Relaxed structures from a DFT study of a (001) superlattice of rutile TiO2 and SiO2; 3 and 1 cation planes in turn, stress-free

They can include metastable forms, forms that only their symmetry keeps from distorting, and reference structures, such as a clean host or a free molecule. Many lattices were held, and may come from another functional. Learned potentials proposed many of the starting structures, and made any amorphous part.

A crystal, started in the rutile structure (Ti3SiO8), relaxed in PBEsol with the lattice free:
{"group": "Amm2", "cell": {"a": 5.786, "b": 6.335, "c": 6.364}, "sites": [["O", "4c", 0.2695, 0, 0.2984], ["O", "4c", 0.2715, 0, 0.6737], ["O", "4d", 0, 0.1954, 0.9837], ["O", "4e", 0.5, 0.2086, 0.9857], ["Si", "2b", 0.5, 0, 0.4847], ["Ti", "2a", 0, 0, 0.5152], ["Ti", "4c", 0.2553, 0, 0.0022]]}

A crystal, started in the rutile structure (Ti3SiO8), relaxed in r2SCAN+rVV10 with the lattice free:
{"group": "Amm2", "cell": {"a": 5.793, "b": 6.324, "c": 6.343}, "sites": [["O", "4c", 0.2703, 0, 0.2989], ["O", "4c", 0.2717, 0, 0.6743], ["O", "4d", 0, 0.1954, 0.9844], ["O", "4e", 0.5, 0.2096, 0.9864], ["Si", "2b", 0.5, 0, 0.4854], ["Ti", "2a", 0, 0, 0.5124], ["Ti", "4c", 0.2558, 0, 0.0007]]}

A crystal, started in the rutile structure (Ti3SiO8), relaxed in LDA with the lattice free:
{"group": "Amm2", "cell": {"a": 5.748, "b": 6.286, "c": 6.301}, "sites": [["O", "4c", 0.2688, 0, 0.2986], ["O", "4c", 0.2716, 0, 0.6752], ["O", "4d", 0, 0.1958, 0.9836], ["O", "4e", 0.5, 0.2091, 0.9861], ["Si", "2b", 0.5, 0, 0.485], ["Ti", "2a", 0, 0, 0.5143], ["Ti", "4c", 0.2551, 0, 0.0006]]}
